Relaxed structures: Pm-3m Sr3SnO(110) on Fm-3m Cu(100)

1 cell of Sr3SnO(110) on 6 of Cu(100), with [001] along [011]; the film is strained by +4.3% and −1.6% in the plane and −0.2% along its normal. The learned potential PET-MAD placed the film on the substrate, for up to three pairs of terminations. DFT then relaxed up to 6 Å on each side of the interface, with the rest of the substrate held and the rest of the film rigid, and the same atoms of each slab alone.

The interface (42 Cu, 4 O, 4 Sn and 12 Sr atoms), relaxed in r2SCAN+rVV10:
62
Lattice="5.0479 0 0 0 7.5718 0 0 0 40.32" pbc="T T F"
Cu 0 2.523 7.058
Cu 2.524 2.523 7.058
Cu 0 5.047 7.058
Cu 2.524 5.047 7.058
Cu 0 7.57 7.058
Cu 2.524 7.57 7.058
Cu 1.261 1.261 8.776
Cu 3.785 1.261 8.776
Cu 1.261 3.784 8.776
Cu 3.785 3.784 8.776
Cu 1.261 6.308 8.776
Cu 3.785 6.308 8.776
Cu 0.001 0.001 10.553
Cu 2.525 0.001 10.553
Cu 0.001 2.525 10.553
Cu 2.525 2.525 10.553
Cu 0.001 5.049 10.553
Cu 2.525 5.049 10.553
Cu 1.262 1.262 12.307
Cu 3.786 1.262 12.307
Cu 1.262 3.786 12.307
Cu 3.786 3.786 12.307
Cu 1.262 6.31 12.307
Cu 3.786 6.31 12.307
Cu 0 2.546 14.104
Cu 2.524 2.548 14.079
Cu 0 5.043 14.091
Cu 2.524 5.036 14.076
Cu 0 7.562 14.102
Cu 2.524 7.563 14.079
Cu 1.298 1.293 15.819
Cu 3.749 1.293 15.82
Cu 1.279 3.82 15.918
Cu 3.77 3.82 15.918
Cu 1.307 6.257 15.866
Cu 3.74 6.257 15.867
Cu 0 0 17.291
Cu 0.001 2.53 17.577
Cu 2.525 2.505 17.594
Cu 2.522 0.006 17.702
Cu 0.001 5.07 17.675
Cu 2.524 5.076 17.855
Sr 5.037 0.356 19.871
Sr 2.513 2.841 20.6
Sn 2.514 6.249 20.959
O 5.038 2.397 21.214
Sr 5.038 4.468 22.599
Sr 5.038 0.892 23.068
Sr 2.514 6.273 24.602
Sn 2.514 2.64 24.673
O 5.038 6.371 24.673
Sr 5.038 0.645 26.457
Sr 5.038 4.431 26.457
Sr 2.513 2.474 28.243
O 5.037 2.548 28.237
Sn 2.514 6.417 28.285
Sr 5.037 4.57 29.913
Sr 5.039 0.773 30.279
Sn 2.516 2.625 31.751
O 5.035 5.994 31.927
Sr 2.512 6.419 32
Sr 5.036 3.962 33.306

The strained slab of Pm-3m Sr3SnO(110) alone (4 O, 4 Sn and 12 Sr atoms), relaxed in r2SCAN+rVV10:
20
Lattice="5.0479 0 0 0 7.5718 0 0 0 26.88" pbc="T T F"
Sr 5.037 0.194 6.591
O 5.036 2.207 7.994
Sr 2.512 2.64 7.964
Sn 2.513 6.429 8.16
Sr 5.037 4.555 9.642
Sr 5.037 0.785 9.979
Sn 2.513 2.65 11.605
Sr 2.513 6.29 11.658
O 5.037 6.333 11.667
Sr 5.037 0.644 13.439
Sr 5.037 4.43 13.439
Sr 2.512 2.472 15.225
O 5.036 2.546 15.219
Sn 2.513 6.415 15.267
Sr 5.037 4.569 16.896
Sr 5.038 0.772 17.262
Sn 2.515 2.623 18.734
O 5.034 5.993 18.909
Sr 2.511 6.418 18.982
Sr 5.035 3.961 20.288
